Relaxed point defects in BeAl2O4 (Fd-3m)

Each is one defect in a periodic cell, named by the atoms that it adds and removes. Nearby atoms may have rearranged, and its site needn't be the most stable one. Unless it was free, the lattice is the bulk crystal's, which may come from another functional.

One interstitial H atom (Al16Be8HO32, net moment 1 μB), relaxed in r2SCAN with the lattice free:
57
Lattice="-7.7125 0.0065 0.0065 -0.0065 7.7125 -0.0065 0.0065 0.0065 -7.7125" pbc="T T T"
H -7.703 0.015 -7.702
Al -3.847 0.011 -7.706
O -1.994 0.053 -7.664
O -3.818 1.909 -7.67
Al -1.932 1.949 -7.709
Al -7.707 3.871 -7.706
O -5.809 3.9 -7.67
O -7.665 5.724 -7.664
Al -5.769 5.786 -7.709
Be -6.735 0.983 -6.734
Be -2.889 4.829 -6.749
O -3.818 0.047 -5.808
Al -1.932 0.008 -5.768
Al -3.852 1.938 -5.779
O -1.959 1.901 -5.816
O -7.671 3.9 -5.808
Al -5.78 3.866 -5.779
Al -7.71 5.786 -5.768
O -5.818 5.759 -5.816
O -5.746 1.973 -5.744
O -3.89 3.828 -5.743
O -1.891 5.827 -5.748
O -0.043 7.675 -5.712
Be -0.958 2.899 -4.817
Be -4.819 6.76 -4.817
Al -5.78 1.938 -3.85
O -3.89 1.974 -3.889
O -5.744 3.828 -3.889
Al -3.854 3.864 -3.853
Al -1.928 5.79 -3.855
O -0.037 5.819 -3.889
O -1.899 7.681 -3.889
Al -7.707 0.011 -3.846
O -5.809 0.047 -3.816
O -7.671 1.909 -3.816
O -1.964 3.9 -3.817
O -3.818 5.754 -3.817
Be -2.889 0.968 -2.888
Be -6.75 4.829 -2.888
O -7.665 0.053 -1.992
O -5.818 1.901 -1.957
O -3.818 3.9 -1.962
O -1.963 5.755 -1.961
Al -5.769 0.008 -1.931
Al -7.71 1.949 -1.931
O -1.891 1.969 -1.889
O -0.037 3.828 -1.898
Al -1.928 3.862 -1.927
O -5.749 5.827 -1.889
Al -3.857 5.79 -1.927
O -3.89 7.681 -1.898
Be -4.819 2.899 -0.957
Be -0.973 6.745 -0.972
O -0.043 2.004 -0.042
O -1.899 3.828 -0.035
O -3.89 5.819 -0.035
O -5.714 7.675 -0.042
